Relaxed crystal structures

KCd2IO6 (R3), relaxed in r2SCAN:
{"group": "R3", "cell": {"a": 5.711, "c": 15.186}, "sites": [["K", "3a", 0, 0, 0], ["Cd", "3a", 0, 0, 0.2119], ["Cd", "3a", 0, 0, 0.727], ["I", "3a", 0, 0, 0.5194], ["O", "9b", 0.0565, 0.3874, 0.1185], ["O", "9b", 0.09, 0.695, 0.2632]]}

K2LaIO6 (Fm-3m), relaxed in r2SCAN:
{"group": "Fm-3m", "cell": {"a": 8.479}, "sites": [["La", "4a", 0, 0, 0], ["K", "8c", 0.25, 0.25, 0.25], ["I", "4b", 0.5, 0.5, 0.5], ["O", "24e", 0.2787, 0, 0]]}

NaCa2IO6 (P21/c), relaxed in r2SCAN:
{"group": "P2_1/n", "cell": {"a": 5.508, "b": 5.787, "c": 7.908, "beta": 91.14}, "sites": [["Na", "2a", 0, 0, 0], ["I", "2d", 0, 0, 0.5], ["Ca", "4e", 0.4811, 0.0591, 0.2562], ["O", "4e", 0.2232, 0.3252, 0.0454], ["O", "4e", 0.3359, 0.7662, 0.0719], ["O", "4e", 0.6136, 0.4441, 0.221]]}

NaRa2IO6 (R-3m), relaxed in r2SCAN:
{"group": "R-3m", "cell": {"a": 5.995, "c": 29.908}, "sites": [["I", "3a", 0, 0, 0], ["I", "3b", 0, 0, 0.5], ["Na", "6c", 0, 0, 0.0962], ["Ra", "6c", 0, 0, 0.3732], ["Ra", "6c", 0, 0, 0.2155], ["O", "18h", 0.8509, 0.1491, 0.0363], ["O", "18h", 0.186, 0.814, 0.1305]]}

NaRa2IO6 (P63/mmc), relaxed in r2SCAN:
{"group": "P6_3/mmc", "cell": {"a": 6.014, "c": 12.186}, "sites": [["I", "2a", 0, 0, 0], ["Na", "2b", 0, 0, 0.25], ["Ra", "4f", "1/3", "2/3", 0.0762], ["O", "12k", 0.8525, 0.1475, 0.0899]]}
